Relaxed structures: LaAgOSe

In LaAgOSe, every Ag atom was replaced by Li, Na or Au. Each began in the structure of LaAgOSe, and the atoms and the lattice relaxed within its symmetry.

LaAgOSe (P4/nmm), relaxed in LDA (Quantum ESPRESSO):
{"group": "P4/nmm", "origin": 2, "cell": {"a": 4.055, "c": 9.008}, "sites": [["Ag", "2a", 0.25, 0.75, 0], ["La", "2c", 0.25, 0.25, 0.6335], ["O", "2b", 0.25, 0.75, 0.5], ["Se", "2c", 0.25, 0.25, 0.1972]]}

LaAgOSe (P4/nmm), relaxed in MS1 (VASP):
{"group": "P4/nmm", "origin": 2, "cell": {"a": 4.124, "c": 9.394}, "sites": [["Ag", "2a", 0.25, 0.75, 0], ["La", "2c", 0.25, 0.25, 0.6281], ["O", "2b", 0.25, 0.75, 0.5], ["Se", "2c", 0.25, 0.25, 0.1946]]}

LaAgOSe (P4/nmm), relaxed in vdW-DF-C09 (SIESTA):
{"group": "P4/nmm", "origin": 2, "cell": {"a": 4.111, "c": 9.198}, "sites": [["Ag", "2a", 0.25, 0.75, 0], ["La", "2c", 0.25, 0.25, 0.6319], ["O", "2b", 0.25, 0.75, 0.5], ["Se", "2c", 0.25, 0.25, 0.2016]]}

LaLiOSe (P4/nmm), relaxed in PBEsol (our DFT code):
{"group": "P4/nmm", "origin": 2, "cell": {"a": 4.05, "c": 8.962}, "sites": [["La", "2c", 0.25, 0.25, 0.635], ["Li", "2a", 0.25, 0.75, 0], ["O", "2b", 0.25, 0.75, 0.5], ["Se", "2c", 0.25, 0.25, 0.1715]]}

LaLiOSe (P4/nmm), relaxed in LDA (Quantum ESPRESSO):
{"group": "P4/nmm", "origin": 2, "cell": {"a": 4.015, "c": 8.84}, "sites": [["La", "2c", 0.25, 0.25, 0.6369], ["Li", "2a", 0.25, 0.75, 0], ["O", "2b", 0.25, 0.75, 0.5], ["Se", "2c", 0.25, 0.25, 0.1702]]}

LaLiOSe (P4/nmm), relaxed in r2SCAN+D3(BJ) (our DFT code):
{"group": "P4/nmm", "origin": 2, "cell": {"a": 4.072, "c": 8.991}, "sites": [["La", "2c", 0.25, 0.25, 0.6355], ["Li", "2a", 0.25, 0.75, 0], ["O", "2b", 0.25, 0.75, 0.5], ["Se", "2c", 0.25, 0.25, 0.1686]]}

LaLiOSe (P4/nmm), relaxed in MS1 (VASP):
{"group": "P4/nmm", "origin": 2, "cell": {"a": 4.082, "c": 9.085}, "sites": [["La", "2c", 0.25, 0.25, 0.6334], ["Li", "2a", 0.25, 0.75, 0], ["O", "2b", 0.25, 0.75, 0.5], ["Se", "2c", 0.25, 0.25, 0.1674]]}

LaLiOSe (P4/nmm), relaxed in vdW-DF-C09 (SIESTA):
{"group": "P4/nmm", "origin": 2, "cell": {"a": 4.071, "c": 8.987}, "sites": [["La", "2c", 0.25, 0.25, 0.636], ["Li", "2a", 0.25, 0.75, 0], ["O", "2b", 0.25, 0.75, 0.5], ["Se", "2c", 0.25, 0.25, 0.173]]}

LaNaOSe (P4/nmm), relaxed in PBEsol (our DFT code):
{"group": "P4/nmm", "origin": 2, "cell": {"a": 4.146, "c": 9.623}, "sites": [["La", "2c", 0.25, 0.25, 0.6209], ["Na", "2a", 0.25, 0.75, 0], ["O", "2b", 0.25, 0.75, 0.5], ["Se", "2c", 0.25, 0.25, 0.2006]]}

LaNaOSe (P4/nmm), relaxed in LDA (Quantum ESPRESSO):
{"group": "P4/nmm", "origin": 2, "cell": {"a": 4.106, "c": 9.501}, "sites": [["La", "2c", 0.25, 0.25, 0.6227], ["Na", "2a", 0.25, 0.75, 0], ["O", "2b", 0.25, 0.75, 0.5], ["Se", "2c", 0.25, 0.25, 0.1999]]}

LaNaOSe (P4/nmm), relaxed in r2SCAN+D3(BJ) (our DFT code):
{"group": "P4/nmm", "origin": 2, "cell": {"a": 4.164, "c": 9.639}, "sites": [["La", "2c", 0.25, 0.25, 0.6219], ["Na", "2a", 0.25, 0.75, 0], ["O", "2b", 0.25, 0.75, 0.5], ["Se", "2c", 0.25, 0.25, 0.1967]]}

LaNaOSe (P4/nmm), relaxed in MS1 (VASP):
{"group": "P4/nmm", "origin": 2, "cell": {"a": 4.19, "c": 9.732}, "sites": [["La", "2c", 0.25, 0.25, 0.6194], ["Na", "2a", 0.25, 0.75, 0], ["O", "2b", 0.25, 0.75, 0.5], ["Se", "2c", 0.25, 0.25, 0.1962]]}

LaNaOSe (P4/nmm), relaxed in vdW-DF-C09 (SIESTA):
{"group": "P4/nmm", "origin": 2, "cell": {"a": 4.157, "c": 9.641}, "sites": [["La", "2c", 0.25, 0.25, 0.6226], ["Na", "2a", 0.25, 0.75, 0], ["O", "2b", 0.25, 0.75, 0.5], ["Se", "2c", 0.25, 0.25, 0.2005]]}

LaAuOSe (P4/nmm), unstable to distortion according to a learned potential, relaxed in PBEsol (our DFT code):
{"group": "P4/nmm", "origin": 2, "cell": {"a": 4.088, "c": 9.077}, "sites": [["Au", "2a", 0.25, 0.75, 0], ["La", "2c", 0.25, 0.25, 0.6336], ["O", "2b", 0.25, 0.75, 0.5], ["Se", "2c", 0.25, 0.25, 0.2035]]}

LaAuOSe (P4/nmm), unstable to distortion according to a learned potential, relaxed in LDA (Quantum ESPRESSO):
{"group": "P4/nmm", "origin": 2, "cell": {"a": 4.059, "c": 8.949}, "sites": [["Au", "2a", 0.25, 0.75, 0], ["La", "2c", 0.25, 0.25, 0.6353], ["O", "2b", 0.25, 0.75, 0.5], ["Se", "2c", 0.25, 0.25, 0.204]]}

LaAuOSe (P4/nmm), unstable to distortion according to a learned potential, relaxed in r2SCAN+D3(BJ) (our DFT code):
{"group": "P4/nmm", "origin": 2, "cell": {"a": 4.103, "c": 9.247}, "sites": [["Au", "2a", 0.25, 0.75, 0], ["La", "2c", 0.25, 0.25, 0.6318], ["O", "2b", 0.25, 0.75, 0.5], ["Se", "2c", 0.25, 0.25, 0.2031]]}

LaAuOSe (P4/nmm), unstable to distortion according to a learned potential, relaxed in MS1 (VASP):
{"group": "P4/nmm", "origin": 2, "cell": {"a": 4.1, "c": 9.307}, "sites": [["Au", "2a", 0.25, 0.75, 0], ["La", "2c", 0.25, 0.25, 0.6313], ["O", "2b", 0.25, 0.75, 0.5], ["Se", "2c", 0.25, 0.25, 0.199]]}

LaAuOSe (P4/nmm), unstable to distortion according to a learned potential, relaxed in vdW-DF-C09 (SIESTA):
{"group": "P4/nmm", "origin": 2, "cell": {"a": 4.117, "c": 9.099}, "sites": [["Au", "2a", 0.25, 0.75, 0], ["La", "2c", 0.25, 0.25, 0.634], ["O", "2b", 0.25, 0.75, 0.5], ["Se", "2c", 0.25, 0.25, 0.2098]]}

LaNaOSe (P4/nmm), held on the lattice of LaAgOSe, relaxed in r2SCAN (our DFT code):
{"group": "P4/nmm", "origin": 2, "cell": {"a": 4.129, "c": 9.418}, "sites": [["La", "2c", 0.25, 0.25, 0.6247], ["Na", "2a", 0.25, 0.75, 0], ["O", "2b", 0.25, 0.75, 0.5], ["Se", "2c", 0.25, 0.25, 0.197]]}

LaNaOSe (P4/nmm), held on the lattice of LaAgOSe, relaxed in PBEsol (our DFT code):
{"group": "P4/nmm", "origin": 2, "cell": {"a": 4.091, "c": 9.155}, "sites": [["La", "2c", 0.25, 0.25, 0.6263], ["Na", "2a", 0.25, 0.75, 0], ["O", "2b", 0.25, 0.75, 0.5], ["Se", "2c", 0.25, 0.25, 0.2013]]}

LaNaOSe (P4/nmm), held on the lattice of LaAgOSe, relaxed in LDA (Quantum ESPRESSO):
{"group": "P4/nmm", "origin": 2, "cell": {"a": 4.054, "c": 9.01}, "sites": [["La", "2c", 0.25, 0.25, 0.6284], ["Na", "2a", 0.25, 0.75, 0], ["O", "2b", 0.25, 0.75, 0.5], ["Se", "2c", 0.25, 0.25, 0.2006]]}

LaNaOSe (P4/nmm), held on the lattice of LaAgOSe, relaxed in r2SCAN+D3(BJ) (our DFT code):
{"group": "P4/nmm", "origin": 2, "cell": {"a": 4.111, "c": 9.315}, "sites": [["La", "2c", 0.25, 0.25, 0.6261], ["Na", "2a", 0.25, 0.75, 0], ["O", "2b", 0.25, 0.75, 0.5], ["Se", "2c", 0.25, 0.25, 0.1971]]}

LaNaOSe (P4/nmm), held on the lattice of LaAgOSe, relaxed in MS1 (VASP):
{"group": "P4/nmm", "origin": 2, "cell": {"a": 4.124, "c": 9.394}, "sites": [["La", "2c", 0.25, 0.25, 0.624], ["Na", "2a", 0.25, 0.75, 0], ["O", "2b", 0.25, 0.75, 0.5], ["Se", "2c", 0.25, 0.25, 0.1966]]}

LaNaOSe (P4/nmm), held on the lattice of LaAgOSe, relaxed in vdW-DF-C09 (SIESTA):
{"group": "P4/nmm", "origin": 2, "cell": {"a": 4.111, "c": 9.2}, "sites": [["La", "2c", 0.25, 0.25, 0.6273], ["Na", "2a", 0.25, 0.75, 0], ["O", "2b", 0.25, 0.75, 0.5], ["Se", "2c", 0.25, 0.25, 0.2011]]}
